Relaxed structures: Pm-3m TmTl(111) on Fm-3m Ag(111)

4 cells of TmTl(111) on 13 of Ag(111), with [01-1] along [3-41]; the film is strained by −0.7% and −0.7% in the plane and +1.0% along its normal. The learned potential PET-MAD placed the film on the substrate, for up to three pairs of terminations. DFT then relaxed up to 6 Å on each side of the interface, with the rest of the substrate held and the rest of the film rigid, and the same atoms of each slab alone.

The interface (65 Ag, 24 Tl and 24 Tm atoms), relaxed in r2SCAN+rVV10:
113
Lattice="-2.8869 10.0004 0 -7.2172 -7.5003 0 0 0 38.4" pbc="T T F"
Ag -7.216 -5.835 7.47
Ag -5.772 -3.334 7.47
Ag -7.216 -0.834 7.47
Ag -4.329 -0.834 7.47
Ag -1.442 -0.834 7.47
Ag -8.659 1.666 7.47
Ag -5.772 1.666 7.47
Ag -2.886 1.666 7.47
Ag -7.216 4.166 7.47
Ag -4.329 4.166 7.47
Ag -1.442 4.166 7.47
Ag -5.772 6.666 7.47
Ag -2.886 6.666 7.47
Ag -5.773 -5.004 9.829
Ag -7.216 -2.504 9.829
Ag -4.329 -2.504 9.829
Ag -8.659 -0.004 9.829
Ag -5.773 -0.004 9.829
Ag -2.886 -0.004 9.829
Ag -7.216 2.496 9.829
Ag -4.329 2.496 9.829
Ag -1.442 2.496 9.829
Ag -5.773 4.996 9.829
Ag -2.886 4.996 9.829
Ag -4.329 7.497 9.829
Ag -2.886 9.997 9.829
Ag -7.217 -4.167 12.179
Ag -4.33 -4.167 12.179
Ag -8.661 -1.667 12.179
Ag -5.774 -1.667 12.179
Ag -2.887 -1.667 12.179
Ag -7.217 0.833 12.179
Ag -4.33 0.833 12.179
Ag -1.443 0.833 12.179
Ag -8.661 3.334 12.179
Ag -5.774 3.334 12.179
Ag -2.887 3.334 12.179
Ag -4.33 5.834 12.179
Ag -2.887 8.334 12.179
Ag -7.216 -5.835 14.535
Ag -5.797 -3.347 14.512
Ag -1.422 -0.853 14.545
Ag -7.2 -0.824 14.531
Ag -4.338 -0.824 14.535
Ag -8.65 1.699 14.518
Ag -5.772 1.654 14.533
Ag -2.86 1.651 14.517
Ag -4.333 4.178 14.546
Ag -1.466 4.167 14.546
Ag -5.759 6.667 14.538
Ag -2.882 6.658 14.545
Ag -7.202 4.191 14.554
Ag -4.414 -2.555 16.799
Ag -8.643 0.101 16.814
Ag -4.246 2.436 16.807
Ag -5.76 -4.987 16.94
Ag -7.242 -2.485 16.869
Ag -2.86 -0.039 16.874
Ag -10.092 2.48 16.938
Ag -7.192 2.526 16.883
Ag -1.459 2.504 16.93
Ag -5.752 5.033 17
Ag -2.906 4.995 16.988
Ag -4.303 7.466 16.971
Ag -5.757 0 17.081
Tl -3.276 -1.782 19.182
Tl -8.548 -1.245 19.205
Tl -5.484 3.039 19.2
Tl -7.231 -5.822 19.276
Tm -6.079 -3.02 19.574
Tm -3.029 1.216 19.582
Tm -8.238 1.792 19.617
Tm -4.329 5.819 19.79
Tl -5.786 -0.006 20.985
Tl -2.026 3.788 21.094
Tl -7.239 4.877 21.124
Tl -3.738 8.832 21.118
Tm -7.232 -5.855 22.238
Tm -3.665 -2.138 22.161
Tm -8.69 -0.809 22.167
Tm -5.025 2.887 22.165
Tl -6.533 -2.904 23.183
Tl -2.924 0.799 23.163
Tl -7.921 2.071 23.186
Tl -4.343 5.819 23.207
Tm -5.795 -0.018 24.312
Tm -2.187 3.732 24.312
Tm -7.239 4.982 24.312
Tm -3.63 8.732 24.312
Tl -7.239 -5.851 25.393
Tl -3.63 -2.101 25.393
Tl -8.682 -0.851 25.393
Tl -5.073 2.899 25.393
Tm -6.517 -2.938 26.548
Tm -2.909 0.812 26.548
Tm -7.961 2.062 26.548
Tm -4.352 5.812 26.548
Tl -5.797 -0.019 27.596
Tl -2.188 3.731 27.596
Tl -7.24 4.981 27.596
Tl -3.631 8.731 27.596
Tm -7.24 -5.857 28.79
Tm -3.632 -2.107 28.79
Tm -8.684 -0.856 28.79
Tm -5.075 2.894 28.79
Tl -6.517 -2.937 30.177
Tl -2.909 0.813 30.177
Tl -7.96 2.063 30.177
Tl -4.352 5.813 30.177
Tm -5.796 -0.021 30.751
Tm -2.188 3.729 30.751
Tm -7.24 4.979 30.751
Tm -3.631 8.729 30.751

The strained slab of Pm-3m TmTl(111) alone (24 Tl and 24 Tm atoms), relaxed in r2SCAN+rVV10:
48
Lattice="-2.8869 10.0004 0 -7.2172 -7.5003 0 0 0 25.6" pbc="T T F"
Tl -7.23 -5.831 7.01
Tl -3.621 -2.082 7.01
Tl -8.674 -0.831 7.009
Tl -5.065 2.918 7.009
Tm -6.512 -2.932 8.086
Tm -2.902 0.819 8.086
Tm -7.957 2.07 8.086
Tm -4.347 5.819 8.085
Tl -5.791 -0.015 8.885
Tl -2.182 3.735 8.889
Tl -7.234 4.985 8.891
Tl -3.626 8.734 8.891
Tm -7.233 -5.845 10.221
Tm -3.625 -2.094 10.22
Tm -8.675 -0.845 10.22
Tm -5.067 2.905 10.22
Tl -6.51 -2.925 11.277
Tl -2.902 0.825 11.277
Tl -7.953 2.074 11.278
Tl -4.344 5.825 11.277
Tm -5.788 -0.01 12.321
Tm -2.179 3.74 12.321
Tm -7.231 4.99 12.321
Tm -3.622 8.741 12.321
Tl -7.231 -5.843 13.402
Tl -3.623 -2.093 13.402
Tl -8.675 -0.843 13.402
Tl -5.066 2.907 13.402
Tm -6.51 -2.93 14.557
Tm -2.901 0.82 14.557
Tm -7.953 2.071 14.557
Tm -4.345 5.821 14.557
Tl -5.789 -0.011 15.604
Tl -2.18 3.739 15.604
Tl -7.232 4.989 15.604
Tl -3.624 8.739 15.604
Tm -7.233 -5.849 16.798
Tm -3.624 -2.098 16.798
Tm -8.676 -0.848 16.798
Tm -5.067 2.902 16.798
Tl -6.51 -2.929 18.185
Tl -2.901 0.821 18.185
Tl -7.953 2.071 18.185
Tl -4.344 5.821 18.185
Tm -5.789 -0.013 18.76
Tm -2.18 3.737 18.76
Tm -7.232 4.988 18.76
Tm -3.623 8.738 18.76

The interface (65 Ag, 24 Tl and 24 Tm atoms), relaxed in r2SCAN+rVV10:
113
Lattice="-2.8869 10.0004 0 -7.2172 -7.5003 0 0 0 38.4" pbc="T T F"
Ag -7.216 -5.835 7.292
Ag -5.772 -3.334 7.292
Ag -7.216 -0.834 7.292
Ag -4.329 -0.834 7.292
Ag -1.442 -0.834 7.292
Ag -8.659 1.666 7.292
Ag -5.772 1.666 7.292
Ag -2.886 1.666 7.292
Ag -7.216 4.166 7.292
Ag -4.329 4.166 7.292
Ag -1.442 4.166 7.292
Ag -5.772 6.666 7.292
Ag -2.886 6.666 7.292
Ag -5.773 -5.004 9.651
Ag -7.216 -2.504 9.651
Ag -4.329 -2.504 9.651
Ag -8.659 -0.004 9.651
Ag -5.773 -0.004 9.651
Ag -2.886 -0.004 9.651
Ag -7.216 2.496 9.651
Ag -4.329 2.496 9.651
Ag -1.442 2.496 9.651
Ag -5.773 4.996 9.651
Ag -2.886 4.996 9.651
Ag -4.329 7.497 9.651
Ag -2.886 9.997 9.651
Ag -7.217 -4.167 12.001
Ag -4.33 -4.167 12.001
Ag -8.661 -1.667 12.001
Ag -5.774 -1.667 12.001
Ag -2.887 -1.667 12.001
Ag -7.217 0.833 12.001
Ag -4.33 0.833 12.001
Ag -1.443 0.833 12.001
Ag -8.661 3.334 12.001
Ag -5.774 3.334 12.001
Ag -2.887 3.334 12.001
Ag -4.33 5.834 12.001
Ag -2.887 8.334 12.001
Ag -1.437 -0.811 14.284
Ag -5.708 1.648 14.319
Ag -7.241 4.194 14.315
Ag -1.465 4.154 14.296
Ag -5.744 -3.354 14.363
Ag -4.383 -0.871 14.377
Ag -7.233 -0.736 14.363
Ag -8.717 1.662 14.351
Ag -2.87 1.709 14.376
Ag -4.353 4.177 14.368
Ag -5.778 6.685 14.376
Ag -2.857 6.662 14.378
Ag -7.217 -5.811 14.458
Ag -7.244 -2.457 16.459
Ag -2.875 -0.021 16.534
Ag -7.183 2.463 16.455
Ag -4.311 7.565 16.618
Ag -5.813 4.974 16.716
Ag -2.872 5.003 16.699
Ag -7.202 -7.473 16.817
Ag -4.351 2.523 16.806
Ag -5.787 -4.99 16.932
Ag -4.29 -2.489 16.947
Ag -1.429 2.532 16.895
Ag -5.76 0.003 16.965
Ag -8.675 -0.032 17.146
Tm -6.511 -2.586 19.09
Tm -3.055 1.063 19.101
Tm -7.917 2.339 19.091
Tm -4.36 6.05 19.059
Tl -3.662 9.009 19.525
Tl -2.186 3.965 19.558
Tl -7.253 5.28 19.582
Tl -5.853 0.262 19.954
Tm -7.27 -5.573 20.831
Tm -3.559 -1.86 20.971
Tm -8.795 -0.583 20.953
Tm -5.078 3.278 21.005
Tl -6.547 -2.691 22.196
Tl -2.88 1.098 22.204
Tl -8.021 2.38 22.203
Tl -4.355 6.098 22.223
Tm -5.818 0.261 23.177
Tm -2.184 4.005 23.176
Tm -7.283 5.277 23.165
Tm -3.642 9.041 23.189
Tl -7.266 -5.579 24.314
Tl -3.657 -1.828 24.314
Tl -8.71 -0.578 24.314
Tl -5.101 3.172 24.314
Tm -6.544 -2.662 25.395
Tm -2.936 1.088 25.395
Tm -7.988 2.339 25.395
Tm -4.379 6.089 25.395
Tl -5.824 0.256 26.545
Tl -2.216 4.006 26.545
Tl -7.267 5.256 26.545
Tl -3.659 9.007 26.545
Tm -7.268 -5.583 27.616
Tm -3.659 -1.833 27.616
Tm -8.711 -0.583 27.616
Tm -5.103 3.167 27.616
Tl -6.548 -2.666 28.982
Tl -2.939 1.084 28.982
Tl -7.991 2.334 28.982
Tl -4.383 6.084 28.982
Tm -5.825 0.253 29.905
Tm -2.216 4.003 29.905
Tm -7.268 5.253 29.905
Tm -3.66 9.003 29.905
Tl -7.27 -5.577 30.863
Tl -3.661 -1.827 30.863
Tl -8.713 -0.577 30.863
Tl -5.105 3.173 30.863

The strained slab of Pm-3m TmTl(111) alone (24 Tl and 24 Tm atoms), relaxed in r2SCAN+rVV10:
48
Lattice="-2.8869 10.0004 0 -7.2172 -7.5003 0 0 0 25.6" pbc="T T F"
Tm -6.53 -2.633 7.044
Tm -2.925 1.114 7.044
Tm -7.972 2.363 7.044
Tm -4.366 6.115 7.037
Tl -5.809 0.283 7.482
Tl -2.2 4.033 7.464
Tl -7.253 5.283 7.465
Tl -3.643 9.034 7.466
Tm -7.251 -5.55 8.85
Tm -3.638 -1.804 8.855
Tm -8.7 -0.552 8.854
Tm -5.084 3.205 8.854
Tl -6.53 -2.645 10.092
Tl -2.919 1.108 10.092
Tl -7.974 2.358 10.092
Tl -4.364 6.107 10.091
Tm -5.806 0.276 11.105
Tm -2.197 4.026 11.106
Tm -7.251 5.276 11.106
Tm -3.641 9.027 11.107
Tl -7.251 -5.565 12.215
Tl -3.642 -1.815 12.215
Tl -8.694 -0.565 12.215
Tl -5.086 3.185 12.215
Tm -6.529 -2.649 13.296
Tm -2.921 1.101 13.296
Tm -7.973 2.352 13.296
Tm -4.364 6.102 13.296
Tl -5.809 0.269 14.446
Tl -2.2 4.02 14.446
Tl -7.252 5.27 14.446
Tl -3.644 9.02 14.446
Tm -7.253 -5.57 15.517
Tm -3.644 -1.82 15.517
Tm -8.696 -0.569 15.517
Tm -5.087 3.181 15.517
Tl -6.533 -2.653 16.883
Tl -2.924 1.097 16.883
Tl -7.976 2.347 16.883
Tl -4.368 6.097 16.883
Tm -5.81 0.266 17.806
Tm -2.201 4.016 17.806
Tm -7.253 5.266 17.806
Tm -3.645 9.017 17.806
Tl -7.255 -5.564 18.764
Tl -3.646 -1.814 18.764
Tl -8.698 -0.564 18.764
Tl -5.089 3.186 18.764
